Relaxed structures: Pm-3m NiAl(111) on P63/mmc ScAl3C3(0001)

3 cells of NiAl(111) on 4 of ScAl3C3(0001), with [11-2] along [11-20]; the film is strained by −4.5% and −4.5% in the plane and +2.4% along its normal. The learned potential PET-MAD placed the film on the substrate, for up to three pairs of terminations. DFT then relaxed up to 6 Å on each side of the interface, with the rest of the substrate held and the rest of the film rigid, and the same atoms of each slab alone.

The interface (57 Al, 36 C, 21 Ni and 12 Sc atoms), relaxed in r2SCAN+rVV10:
126
Lattice="-6.6849 0 0 3.3425 -5.7893 0 0 0 50.4" pbc="T T F"
Sc -3.221 -5.717 6.907
Sc -4.892 -2.822 6.907
C 1.765 -4.772 7.951
C 0.093 -1.877 7.951
C -1.762 -4.874 8.156
C -3.434 -1.98 8.156
Al -0.097 -3.917 8.555
Al -1.768 -1.022 8.555
Al -3.249 -3.804 8.801
Al -4.92 -0.909 8.801
Al -1.669 -4.825 10.716
Al 1.662 -4.832 10.67
C 0 -3.861 10.669
Al -3.341 -1.93 10.716
Al -0.009 -1.937 10.67
C -1.671 -0.967 10.669
C -3.351 -3.866 10.764
C -5.022 -0.971 10.764
Al -3.342 -3.86 12.732
Al 0 -3.86 12.732
Al -5.014 -0.965 12.732
Al -1.671 -0.965 12.732
C -1.671 -4.824 13.441
C 1.671 -4.824 13.441
C -3.343 -1.93 13.441
C 0 -1.93 13.441
Sc -1.671 -2.895 14.897
Sc 1.671 -2.895 14.897
Sc -3.343 0 14.897
Sc 0 0 14.897
C -3.342 -3.86 16.353
C 0 -3.86 16.353
C -5.014 -0.965 16.353
C -1.671 -0.965 16.353
Al -1.671 -4.824 17.062
Al 1.671 -4.824 17.062
Al -3.343 -1.93 17.062
Al 0 -1.93 17.062
C -1.671 -4.824 19.07
C 1.671 -4.824 19.07
Al -3.342 -3.86 19.07
Al 0 -3.86 19.07
C -3.343 -1.93 19.07
C 0 -1.93 19.07
Al -5.014 -0.965 19.07
Al -1.671 -0.965 19.07
Al -1.671 -4.824 21.078
Al 1.671 -4.824 21.078
Al -3.343 -1.93 21.078
Al 0 -1.93 21.078
C -3.342 -3.86 21.787
C 0 -3.86 21.787
C -5.014 -0.965 21.787
C -1.671 -0.965 21.787
Sc -1.671 -2.895 23.243
Sc 1.671 -2.895 23.243
Sc -3.343 0 23.243
Sc 0 0 23.243
C -1.671 -4.824 24.699
C 1.671 -4.824 24.699
C -3.343 -1.93 24.699
C 0 -1.93 24.699
Al -3.342 -3.86 25.407
Al 0 -3.86 25.407
Al -5.014 -0.965 25.407
Al -1.671 -0.965 25.407
Al -3.358 -1.932 27.245
Al 0.011 -1.928 27.254
C -3.345 -3.844 27.42
C 0.007 -3.845 27.423
C -1.676 -1.004 27.396
C -5.016 -0.97 27.451
Al -1.671 -4.817 27.646
Al 1.676 -4.848 27.557
Al -3.471 -3.743 29.424
Al 0.105 -3.701 29.412
Al -1.673 -1.044 29.38
Al -5.04 -1.061 29.523
C 1.664 -4.885 29.869
C -1.636 -4.791 29.981
C -0.076 -1.897 30.23
C -3.346 -1.882 30.317
Ni -3.36 -5.619 31.013
Sc 0.174 -5.618 31.299
Sc -1.815 -3.093 31.397
Ni 0.461 -1.957 32.071
Ni -3.817 -1.781 32.716
Al -2.026 -5.645 33.252
Al 1.629 -3.708 33.316
Al -1.521 -1.404 33.462
Ni 0.383 -5.518 34.229
Ni -2.811 -3.578 34.257
Ni 0.567 -1.676 34.517
Al -0.617 -3.586 35.03
Al -3.897 -1.673 35.133
Al 2.715 -5.462 35.166
Ni -1.714 -5.492 35.925
Ni 1.605 -3.572 35.971
Ni -1.676 -1.651 35.989
Al 0.507 -5.503 36.813
Al -2.822 -3.569 36.82
Al 0.534 -1.629 36.898
Ni -0.599 -3.58 37.635
Ni 2.737 -5.477 37.656
Ni -3.915 -1.635 37.668
Al -1.706 -5.493 38.535
Al 1.637 -3.563 38.535
Al -1.706 -1.634 38.535
Ni 0.523 -5.493 39.38
Ni -2.819 -3.563 39.38
Ni 0.523 -1.633 39.38
Al 2.751 -5.493 40.217
Al -0.591 -3.563 40.217
Al -3.934 -1.634 40.217
Ni -1.706 -5.493 41.051
Ni 1.636 -3.563 41.051
Ni -1.706 -1.634 41.051
Al 0.521 -5.493 41.956
Al -2.822 -3.563 41.956
Al 0.521 -1.633 41.956
Ni 2.75 -5.492 42.701
Ni -0.593 -3.563 42.701
Ni -3.935 -1.633 42.701
Al -1.709 -5.493 43.582
Al 1.634 -3.563 43.582
Al -1.709 -1.633 43.582

The strained slab of Pm-3m NiAl(111) alone (21 Al and 21 Ni atoms), relaxed in r2SCAN+rVV10:
42
Lattice="-6.6849 0 0 3.3425 -5.7893 0 0 0 24" pbc="T T F"
Ni 2.725 -5.505 6.591
Ni -0.617 -3.575 6.591
Ni -3.96 -1.645 6.591
Al -1.731 -5.505 7.154
Al 1.611 -3.575 7.154
Al -1.731 -1.646 7.154
Ni 0.497 -5.505 8.026
Ni -2.845 -3.575 8.026
Ni 0.497 -1.645 8.026
Al 2.727 -5.503 8.928
Al -0.616 -3.573 8.928
Al -3.958 -1.643 8.928
Ni -1.729 -5.502 9.739
Ni 1.613 -3.572 9.739
Ni -1.729 -1.642 9.739
Al 0.501 -5.499 10.608
Al -2.842 -3.569 10.608
Al 0.501 -1.639 10.608
Ni 2.728 -5.5 11.436
Ni -0.614 -3.57 11.436
Ni -3.957 -1.641 11.436
Al -1.726 -5.497 12.311
Al 1.616 -3.567 12.311
Al -1.726 -1.637 12.311
Ni 0.503 -5.497 13.155
Ni -2.84 -3.567 13.155
Ni 0.503 -1.637 13.155
Al 2.731 -5.497 13.992
Al -0.612 -3.567 13.992
Al -3.954 -1.637 13.992
Ni -1.727 -5.497 14.827
Ni 1.616 -3.567 14.827
Ni -1.727 -1.637 14.827
Al 0.5 -5.497 15.731
Al -2.842 -3.567 15.731
Al 0.5 -1.637 15.731
Ni 2.729 -5.496 16.477
Ni -0.613 -3.566 16.477
Ni -3.956 -1.636 16.477
Al -1.729 -5.496 17.358
Al 1.613 -3.567 17.358
Al -1.729 -1.637 17.358

The interface (57 Al, 36 C, 21 Ni and 12 Sc atoms), relaxed in r2SCAN+rVV10:
126
Lattice="-6.6849 0 0 3.3425 -5.7893 0 0 0 50.4" pbc="T T F"
Sc -3.221 -5.717 6.904
Sc -4.892 -2.822 6.904
C 1.765 -4.772 7.948
C 0.093 -1.877 7.948
C -1.762 -4.874 8.153
C -3.434 -1.98 8.153
Al -0.097 -3.917 8.553
Al -1.768 -1.022 8.553
Al -3.249 -3.804 8.799
Al -4.92 -0.909 8.799
Al -1.669 -4.825 10.713
Al 1.662 -4.832 10.667
C 0 -3.861 10.667
Al -3.341 -1.93 10.713
Al -0.009 -1.937 10.667
C -1.671 -0.967 10.667
C -3.351 -3.866 10.761
C -5.022 -0.971 10.761
Al -3.342 -3.86 12.73
Al 0 -3.86 12.73
Al -5.014 -0.965 12.73
Al -1.671 -0.965 12.73
C -1.671 -4.824 13.439
C 1.671 -4.824 13.439
C -3.343 -1.93 13.439
C 0 -1.93 13.439
Sc -1.671 -2.895 14.894
Sc 1.671 -2.895 14.894
Sc -3.343 0 14.894
Sc 0 0 14.894
C -3.342 -3.86 16.35
C 0 -3.86 16.35
C -5.014 -0.965 16.35
C -1.671 -0.965 16.35
Al -1.671 -4.824 17.059
Al 1.671 -4.824 17.059
Al -3.343 -1.93 17.059
Al 0 -1.93 17.059
C -1.671 -4.824 19.067
C 1.671 -4.824 19.067
Al -3.342 -3.86 19.067
Al 0 -3.86 19.067
C -3.343 -1.93 19.067
C 0 -1.93 19.067
Al -5.014 -0.965 19.067
Al -1.671 -0.965 19.067
Al -1.671 -4.824 21.075
Al 1.671 -4.824 21.075
Al -3.343 -1.93 21.075
Al 0 -1.93 21.075
C -3.342 -3.86 21.784
C 0 -3.86 21.784
C -5.014 -0.965 21.784
C -1.671 -0.965 21.784
Sc -1.671 -2.895 23.24
Sc 1.671 -2.895 23.24
Sc -3.343 0 23.24
Sc 0 0 23.24
C -1.671 -4.824 24.696
C 1.671 -4.824 24.696
C -3.343 -1.93 24.696
C 0 -1.93 24.696
Al -3.342 -3.86 25.405
Al 0 -3.86 25.405
Al -5.014 -0.965 25.405
Al -1.671 -0.965 25.405
Al -3.342 -1.943 27.203
Al -0.001 -1.928 27.341
C 0.018 -3.852 27.442
C -3.332 -3.849 27.433
C -4.998 -0.974 27.426
C -1.686 -0.989 27.378
Al 1.686 -4.841 27.52
Al -1.657 -4.817 27.58
Al -4.958 -1.147 29.41
Al -1.707 -1.032 29.353
Al -3.4 -3.76 29.464
Al 0.122 -3.746 29.458
C 1.71 -4.92 29.967
C -1.66 -4.804 30.077
C -0.042 -1.864 30.105
C -3.318 -1.924 30.306
Al -6.55 -0.055 31.089
Sc -0.024 -5.712 31.376
Sc -1.586 -2.825 31.618
Al -4.672 -2.086 32.699
Al 2.015 -5.694 33.118
Ni -2.353 -5.748 33.44
Ni 0.803 -3.803 33.777
Ni -2.487 -1.843 33.844
Al -0.281 -5.725 34.49
Al -3.55 -3.83 34.452
Al -0.214 -1.838 34.468
Ni -1.358 -3.773 35.315
Ni -4.698 -1.893 35.358
Ni 1.961 -5.733 35.483
Al -2.456 -5.725 36.164
Al 0.853 -3.792 36.24
Al -2.48 -1.887 36.268
Ni -3.586 -3.831 37.025
Ni -0.235 -1.85 37.038
Ni -0.268 -5.74 37.061
Al 1.98 -5.731 37.939
Al -1.361 -3.799 37.9
Al -4.703 -1.883 37.912
Ni -2.473 -5.733 38.769
Ni 0.869 -3.803 38.769
Ni -2.473 -1.873 38.769
Al -0.246 -5.733 39.619
Al -3.589 -3.803 39.619
Al -0.246 -1.873 39.619
Ni 1.982 -5.734 40.445
Ni -1.36 -3.804 40.445
Ni -4.703 -1.874 40.445
Al -2.475 -5.733 41.274
Al 0.868 -3.804 41.274
Al -2.475 -1.874 41.274
Ni -0.246 -5.734 42.147
Ni -3.589 -3.804 42.147
Ni -0.246 -1.874 42.147
Al 1.981 -5.734 43.026
Al -1.361 -3.804 43.026
Al -4.704 -1.874 43.026
Ni -2.475 -5.734 43.604
Ni 0.867 -3.804 43.604
Ni -2.475 -1.875 43.604

The strained slab of Pm-3m NiAl(111) alone (21 Al and 21 Ni atoms), relaxed in r2SCAN+rVV10:
42
Lattice="-6.6849 0 0 3.3425 -5.7893 0 0 0 24" pbc="T T F"
Al 2.004 -5.764 6.567
Al -1.339 -3.834 6.567
Al -4.681 -1.905 6.567
Ni -2.453 -5.765 7.489
Ni 0.889 -3.835 7.489
Ni -2.454 -1.905 7.489
Al -0.225 -5.764 8.218
Al -3.567 -3.834 8.218
Al -0.225 -1.905 8.218
Ni 2.003 -5.765 9.092
Ni -1.339 -3.836 9.092
Ni -4.682 -1.906 9.092
Al -2.451 -5.761 9.974
Al 0.891 -3.831 9.974
Al -2.451 -1.902 9.974
Ni -0.222 -5.76 10.798
Ni -3.565 -3.83 10.798
Ni -0.222 -1.9 10.798
Al 2.007 -5.758 11.656
Al -1.335 -3.829 11.656
Al -4.678 -1.899 11.656
Ni -2.447 -5.756 12.522
Ni 0.895 -3.826 12.522
Ni -2.447 -1.896 12.522
Al -0.22 -5.756 13.372
Al -3.563 -3.826 13.372
Al -0.22 -1.896 13.372
Ni 2.008 -5.756 14.198
Ni -1.334 -3.826 14.198
Ni -4.677 -1.897 14.198
Al -2.449 -5.756 15.027
Al 0.894 -3.826 15.027
Al -2.449 -1.896 15.027
Ni -0.22 -5.756 15.899
Ni -3.563 -3.826 15.899
Ni -0.221 -1.897 15.899
Al 2.007 -5.756 16.779
Al -1.336 -3.826 16.779
Al -4.678 -1.897 16.779
Ni -2.449 -5.757 17.357
Ni 0.893 -3.827 17.357
Ni -2.449 -1.897 17.357
